Relaxed point defects in TiNb2Si6 (C222)

Each is one defect in a periodic cell, named by the atoms that it adds and removes. Nearby atoms may have rearranged, and its site needn't be the most stable one. Unless it was free, the lattice is the bulk crystal's, which may come from another functional.

One Ti vacancy (Nb16Si48Ti7), relaxed in r2SCAN:
71
Lattice="0 8.2768 -6.5701 9.517 0 6.5701 19.034 -16.5536 13.1402" pbc="T T T"
Nb 1.201 6.189 -4.351
Si 3.6 3.479 -2.174
Si 5.917 4.797 -2.174
Si 5.977 7.616 -2.18
Ti 4.738 0 0
Si 2.338 1.262 -0.018
Si 7.14 1.283 -0.003
Si 4.75 2.843 -0.001
Ti 7.139 4.145 0.008
Nb 5.952 -2.072 2.192
Nb 10.71 -2.061 2.186
Si 3.54 -0.661 2.18
Si 8.293 -0.649 2.179
Si 10.741 0.649 2.179
Si 5.99 0.659 2.177
Nb 8.324 2.061 2.186
Si 10.677 3.476 2.165
Si 8.357 -4.801 4.405
Si 13.118 -4.809 4.393
Si 10.665 -3.467 4.394
Si 15.433 -3.467 4.393
Nb 8.316 -2.088 4.351
Nb 13.063 -2.065 4.392
Si 15.507 -0.659 4.393
Si 13.057 0.661 4.39
Nb 10.718 2.088 4.351
Nb 15.469 2.072 4.378
Si 10.625 -0.636 4.453
Si 8.409 0.636 4.453
Ti 9.517 -8.277 6.57
Ti 14.296 -8.277 6.57
Si 11.894 -6.993 6.574
Si 16.696 -7.015 6.588
Si 9.517 -5.413 6.57
Si 14.284 -5.434 6.571
Ti 11.895 -4.132 6.562
Ti 16.656 -4.145 6.562
Si 9.517 -2.838 6.57
Si 14.267 -2.843 6.571
Si 11.855 -1.262 6.588
Si 16.657 -1.283 6.574
Nb 15.488 -10.342 8.748
Si 13.044 -8.936 8.747
Si 17.926 -8.913 8.687
Si 20.142 -7.64 8.687
Si 15.434 -4.797 8.744
Si 20.182 -4.81 8.747
Si 13.117 -3.479 8.744
Si 17.874 -3.476 8.735
Si 15.494 -7.616 8.75
Nb 13.082 -6.205 8.762
Nb 17.833 -6.189 8.789
Nb 22.599 -10.349 10.948
Si 17.886 -13.087 10.964
Si 20.194 -11.753 10.975
Nb 17.841 -10.338 10.954
Si 20.258 -8.926 10.961
Si 17.81 -7.628 10.961
Si 22.561 -7.618 10.963
Nb 20.227 -6.215 10.954
Nb 25.005 -6.212 10.962
Si 19.034 -13.715 13.14
Ti 21.412 -12.422 13.148
Si 19.034 -11.14 13.14
Si 23.801 -11.12 13.139
Si 21.411 -9.56 13.137
Si 26.213 -9.538 13.123
Nb 22.58 -14.488 15.318
Si 24.95 -13.086 15.318
Si 22.635 -11.744 15.318
Si 27.403 -11.743 15.317

One Nb vacancy (Nb15Si48Ti8), relaxed in r2SCAN:
71
Lattice="0 8.2768 -6.5701 9.517 0 6.5701 19.034 -16.5536 13.1402" pbc="T T T"
Nb 1.182 6.23 -4.371
Si 3.587 3.477 -2.176
Si 5.934 4.793 -2.184
Si 5.962 7.622 -2.184
Ti 4.754 0.001 0.004
Si 2.366 1.272 0.007
Si 7.17 1.287 -0.016
Si 4.754 2.845 -0.01
Ti 7.164 4.111 -0.018
Si 9.522 5.422 0.009
Nb 5.948 -2.069 2.186
Nb 10.715 -2.092 2.199
Si 3.542 -0.652 2.178
Si 8.296 -0.662 2.188
Si 10.753 0.648 2.182
Si 5.989 0.66 2.183
Nb 8.338 2.071 2.188
Si 10.66 3.491 2.182
Si 8.407 -4.837 4.382
Si 13.099 -4.81 4.391
Si 10.679 -3.523 4.41
Si 15.417 -3.489 4.388
Nb 8.334 -2.093 4.385
Nb 13.087 -2.065 4.375
Si 10.736 -0.675 4.401
Si 15.513 -0.65 4.388
Si 8.309 0.662 4.394
Si 13.051 0.663 4.396
Nb 10.707 2.069 4.38
Nb 15.466 2.069 4.386
Si 11.792 -6.886 6.489
Si 9.621 -5.529 6.489
Ti 19.035 -8.266 6.577
Ti 14.249 -8.249 6.552
Si 16.659 -6.984 6.56
Si 14.243 -5.426 6.555
Ti 11.905 -4.108 6.592
Ti 16.659 -4.139 6.574
Si 14.268 -2.846 6.57
Si 11.891 -1.283 6.572
Si 16.662 -1.292 6.57
Ti 19.025 -0.03 6.592
Si 13.053 -8.928 8.742
Si 15.485 -7.615 8.748
Nb 17.823 -6.208 8.736
Si 17.871 -3.486 8.748
Nb 15.465 -10.346 8.752
Si 17.817 -8.926 8.753
Si 20.228 -7.494 8.819
Nb 13.075 -6.21 8.758
Si 20.219 -4.921 8.819
Si 15.424 -4.798 8.753
Si 13.117 -3.476 8.758
Nb 17.843 -10.351 10.945
Si 17.879 -13.079 10.967
Si 20.194 -11.74 10.971
Nb 22.596 -10.323 10.955
Si 20.251 -8.893 10.981
Si 17.832 -7.605 10.961
Si 22.523 -7.579 10.952
Nb 24.981 -6.208 10.956
Si 19.047 -13.687 13.147
Ti 21.412 -12.426 13.147
Si 19.039 -11.133 13.142
Si 23.797 -11.141 13.136
Si 21.408 -9.561 13.149
Si 26.167 -9.551 13.136
Nb 22.624 -14.484 15.306
Si 24.962 -13.077 15.318
Si 22.63 -11.766 15.323
Si 27.394 -11.764 15.313

One Si vacancy (Nb16Si47Ti8), relaxed in r2SCAN:
71
Lattice="0 8.2768 -6.5701 9.517 0 6.5701 19.034 -16.5536 13.1402" pbc="T T T"
Nb 1.163 6.219 -4.377
Si 3.585 3.493 -2.177
Si 5.945 4.823 -2.201
Si 5.965 7.632 -2.173
Ti 4.736 -0.005 0.008
Ti 9.498 0.019 0.005
Si 2.357 1.29 0.005
Si 7.115 1.286 0.006
Si 4.744 2.86 0.008
Si 9.473 2.867 -0.021
Ti 7.113 4.136 0.012
Si 9.487 5.431 0.005
Nb 5.862 -2.022 2.189
Nb 10.708 -2.029 2.185
Si 8.279 -0.758 2.165
Si 3.502 -0.64 2.177
Si 5.963 0.673 2.183
Si 10.702 0.677 2.186
Nb 8.303 2.073 2.186
Si 10.655 3.484 2.18
Si 10.616 -3.466 4.349
Si 8.319 -4.779 4.383
Si 13.097 -4.789 4.395
Si 15.421 -3.458 4.398
Nb 8.32 -2.056 4.404
Nb 13.061 -2.062 4.382
Si 15.48 -0.654 4.399
Si 10.721 -0.645 4.395
Si 8.272 0.656 4.383
Si 13.039 0.674 4.397
Nb 10.687 2.09 4.401
Nb 15.442 2.075 4.389
Ti 14.256 -8.276 6.572
Si 11.883 -6.979 6.58
Si 16.642 -6.989 6.574
Si 14.265 -5.402 6.588
Si 18.997 -5.375 6.618
Ti 11.862 -4.133 6.556
Ti 16.642 -4.134 6.569
Si 14.246 -2.849 6.571
Si 19.031 -2.822 6.579
Si 11.866 -1.281 6.57
Si 16.647 -1.325 6.594
Si 13.021 -8.926 8.745
Si 15.472 -7.591 8.748
Si 20.219 -7.596 8.745
Si 13.088 -3.474 8.745
Nb 15.44 -10.335 8.759
Si 17.784 -8.911 8.753
Nb 13.072 -6.188 8.766
Nb 17.811 -6.229 8.775
Si 20.149 -4.772 8.753
Si 15.511 -4.739 8.772
Nb 17.823 -10.335 10.946
Nb 22.592 -10.328 10.943
Si 17.856 -13.069 10.959
Si 20.168 -11.731 10.985
Si 20.229 -8.927 10.962
Si 17.793 -7.604 10.981
Si 22.554 -7.599 10.968
Nb 20.208 -6.203 10.953
Nb 24.973 -6.187 10.964
Ti 21.405 -12.419 13.144
Si 23.776 -11.131 13.131
Si 21.387 -9.554 13.131
Si 26.156 -9.57 13.137
Ti 28.525 -8.279 13.133
Nb 22.567 -14.467 15.332
Si 24.928 -13.071 15.326
Si 27.374 -11.751 15.322
Si 22.608 -11.741 15.32
